Relaxed surfaces of Sc2SeBi (P-6m2)

Miller indices refer to the conventional cell with roughly a = 4.0 Å, c = 6.8 Å. A slab's termination, or an adsorbate's site, needn't be the most stable one. Unless it was free, the lattice is the bulk crystal's, which may come from another functional.

A (10-10) slab (3 Bi, 6 Sc and 3 Se atoms), relaxed in RPBE with the first 4 atoms held:
12
Lattice="4.1017 0 0 0 6.9125 0 0 0 24.3725" pbc="T T F"
Bi 2.051 3.456 11.002
Sc 0 1.635 12.186
Sc 0 5.277 12.186
Se 2.051 0 13.37
Bi 0 3.456 7.123
Sc 2.051 1.805 8.618
Sc 2.051 5.107 8.618
Se 0 0 9.705
Bi 0 3.456 14.659
Sc 2.051 1.52 15.619
Sc 2.051 5.393 15.619
Se 0 0 16.75

A (10-10) slab with H added as an adsorbate (6 Bi, 1 H, 12 Sc and 6 Se atoms), relaxed in RPBE with the first 16 atoms held:
25
Lattice="4.1017 6.9125 0 -4.1017 6.9125 0 0 0 24.3725" pbc="T T F"
Se 0 0 6.373
Se 0 6.912 6.373
Sc -2.051 5.393 7.503
Sc 2.051 5.393 7.503
Sc -2.051 8.432 7.503
Sc 2.051 8.432 7.503
Bi 0 3.456 8.464
Bi 0 10.369 8.464
Se -2.051 6.912 9.752
Se 2.051 6.912 9.752
Sc 0 1.635 10.936
Sc 0 5.277 10.936
Sc 0 8.548 10.936
Sc 0 12.19 10.936
Bi -2.051 3.456 12.12
Bi 2.051 3.456 12.12
Se -4.045 6.912 13.318
Se -0.057 6.912 13.318
Sc -2.051 5.116 14.472
Sc -2.051 8.709 14.472
Sc 2.051 5.237 14.607
Sc 2.051 8.588 14.607
H 2.051 6.912 15.639
Bi 0 3.456 15.945
Bi 0 10.369 15.945

A (10-10) slab with H added as an adsorbate (6 Bi, 1 H, 12 Sc and 6 Se atoms), relaxed in RPBE with the first 16 atoms held:
25
Lattice="4.1017 6.9125 0 -4.1017 6.9125 0 0 0 24.3725" pbc="T T F"
Bi 0 3.456 5.873
Bi 0 10.369 5.873
Sc -2.051 5.107 7.368
Sc 2.051 5.107 7.368
Sc -2.051 8.718 7.368
Sc 2.051 8.718 7.368
Se 0 0 8.455
Se 0 6.912 8.455
Bi -2.051 3.456 9.752
Bi 2.051 3.456 9.752
Sc 0 1.635 10.936
Sc 0 5.277 10.936
Sc 0 8.548 10.936
Sc 0 12.19 10.936
Se -2.051 6.912 12.12
Se 2.051 6.912 12.12
Bi -0.066 3.455 13.358
Bi 0.056 10.367 13.358
Sc -2.056 5.453 14.377
Sc 2.045 8.368 14.379
Sc 2.046 5.123 14.64
Sc -2.055 8.698 14.639
Se -0.006 6.909 15.508
Se 4.097 6.911 15.507
H 2.048 3.454 15.797

A (10-10) slab with N added as an adsorbate (6 Bi, 1 N, 12 Sc and 6 Se atoms), relaxed in RPBE with the first 16 atoms held:
25
Lattice="4.1017 6.9125 0 -4.1017 6.9125 0 0 0 24.3725" pbc="T T F"
Bi 0 3.456 5.873
Bi 0 10.369 5.873
Sc -2.051 5.107 7.368
Sc 2.051 5.107 7.368
Sc -2.051 8.718 7.368
Sc 2.051 8.718 7.368
Se 0 0 8.455
Se 0 6.912 8.455
Bi -2.051 3.456 9.752
Bi 2.051 3.456 9.752
Sc 0 1.635 10.936
Sc 0 5.277 10.936
Sc 0 8.548 10.936
Sc 0 12.19 10.936
Se -2.051 6.912 12.12
Se 2.051 6.912 12.12
Bi 0.014 3.456 13.413
Bi 0.001 10.369 13.414
Sc 2.058 5.479 14.36
Sc -2.043 8.346 14.36
Sc -2.043 5 15.331
Sc 2.059 8.825 15.331
Se -4.094 6.912 15.59
Se 0.007 6.913 15.59
N -2.042 3.456 16.364

A (10-10) slab with N added as an adsorbate (6 Bi, 1 N, 12 Sc and 6 Se atoms), relaxed in RPBE with the first 16 atoms held:
25
Lattice="4.1017 6.9125 0 -4.1017 6.9125 0 0 0 24.3725" pbc="T T F"
Se 0 0 6.373
Se 0 6.912 6.373
Sc -2.051 5.393 7.503
Sc 2.051 5.393 7.503
Sc -2.051 8.432 7.503
Sc 2.051 8.432 7.503
Bi 0 3.456 8.464
Bi 0 10.369 8.464
Se -2.051 6.912 9.752
Se 2.051 6.912 9.752
Sc 0 1.635 10.936
Sc 0 5.277 10.936
Sc 0 8.548 10.936
Sc 0 12.19 10.936
Bi -2.051 3.456 12.12
Bi 2.051 3.456 12.12
Se -3.864 6.911 13.092
Se -0.238 6.911 13.092
Sc -0.433 2.236 14.517
Sc -2.051 5.369 14.496
Sc 2.051 6.24 14.474
Sc 0.433 9.148 14.517
N 2.051 8.176 15.045
Bi 0.306 4.486 16.389
Bi -0.306 11.399 16.389

A (10-10) slab (6 Bi, 12 Sc and 6 Se atoms), relaxed in RPBE with the first 16 atoms held:
24
Lattice="4.1017 6.9125 0 -4.1017 6.9125 0 0 0 24.3725" pbc="T T F"
Bi 0 3.456 5.873
Bi 0 10.369 5.873
Sc -2.051 5.107 7.368
Sc 2.051 5.107 7.368
Sc -2.051 8.718 7.368
Sc 2.051 8.718 7.368
Se 0 0 8.455
Se 0 6.912 8.455
Bi -2.051 3.456 9.752
Bi 2.051 3.456 9.752
Sc 0 1.635 10.936
Sc 0 5.277 10.936
Sc 0 8.548 10.936
Sc 0 12.19 10.936
Se -2.051 6.912 12.12
Se 2.051 6.912 12.12
Bi -0.004 3.456 13.407
Bi 0.003 10.369 13.407
Sc -2.051 5.395 14.373
Sc 2.05 5.388 14.367
Sc -2.051 8.437 14.367
Sc 2.051 8.43 14.373
Se 0 0 15.499
Se 0 6.912 15.499
